Relaxed crystal structures

Pt2Bi3 (P63/mmc), relaxed in r2SCAN+rVV10:
{"group": "P6_3/mmc", "cell": {"a": 4.642, "c": 13.188}, "sites": [["Pt", "4f", "1/3", "2/3", 0.1449], ["Bi", "2b", 0, 0, 0.25], ["Bi", "4f", "1/3", "2/3", 0.5769]]}

CaPtBi (Pnma), relaxed in r2SCAN+rVV10:
{"group": "Pnma", "cell": {"a": 7.396, "b": 4.705, "c": 8.135}, "sites": [["Ca", "4c", 0.0085, 0.25, 0.6976], ["Pt", "4c", 0.2953, 0.25, 0.4152], ["Bi", "4c", 0.1855, 0.25, 0.0901]]}

MgPtBi (F-43m), relaxed in r2SCAN+rVV10:
{"group": "F-43m", "cell": {"a": 6.439}, "sites": [["Mg", "4a", 0, 0, 0], ["Pt", "4c", 0.25, 0.25, 0.25], ["Bi", "4b", 0.5, 0.5, 0.5]]}

PtTl2Bi2 (P4bm), relaxed in r2SCAN+rVV10:
{"group": "P4bm", "cell": {"a": 6.749, "c": 5.995}, "sites": [["Pt", "2a", 0, 0, 0], ["Bi", "4c", 0.1633, 0.6633, 0.2107], ["Tl", "4c", 0.323, 0.823, 0.7136]]}

PtBi (P63/mmc), relaxed in r2SCAN+rVV10:
{"group": "P6_3/mmc", "cell": {"a": 4.358, "c": 5.517}, "sites": [["Pt", "2a", 0, 0, 0], ["Bi", "2c", "1/3", "2/3", 0.25]]}

PtBi2 (Fm-3m), relaxed in PBEsol:
{"group": "Fm-3m", "cell": {"a": 6.763}, "sites": [["Pt", "4a", 0, 0, 0], ["Bi", "8c", 0.25, 0.25, 0.25]]}

PtBi2 (Fm-3m), relaxed in r2SCAN+rVV10:
{"group": "Fm-3m", "cell": {"a": 6.78}, "sites": [["Pt", "4a", 0, 0, 0], ["Bi", "8c", 0.25, 0.25, 0.25]]}

PtTlBi (F-43m), relaxed in PBEsol:
{"group": "F-43m", "cell": {"a": 6.667}, "sites": [["Tl", "4a", 0, 0, 0], ["Pt", "4c", 0.25, 0.25, 0.25], ["Bi", "4b", 0.5, 0.5, 0.5]]}

BaPtBi (P213), relaxed in PBEsol:
{"group": "P2_13", "cell": {"a": 7.221}, "sites": [["Ba", "4a", 0.1778, 0.1778, 0.1778], ["Pt", "4a", 0.4329, 0.4329, 0.4329], ["Bi", "4a", 0.8084, 0.8084, 0.8084]]}

BaPtBi (P63/mmc), relaxed in PBEsol:
{"group": "P6_3/mmc", "cell": {"a": 4.688, "c": 9.577}, "sites": [["Ba", "2a", 0, 0, 0], ["Pt", "2c", "1/3", "2/3", 0.25], ["Bi", "2d", "1/3", "2/3", 0.75]]}

BaPtBi (P-6m2), relaxed in PBEsol:
{"group": "P-6m2", "cell": {"a": 4.703, "c": 4.728}, "sites": [["Ba", "1a", 0, 0, 0], ["Pt", "1d", "1/3", "2/3", 0.5], ["Bi", "1f", "2/3", "1/3", 0.5]]}
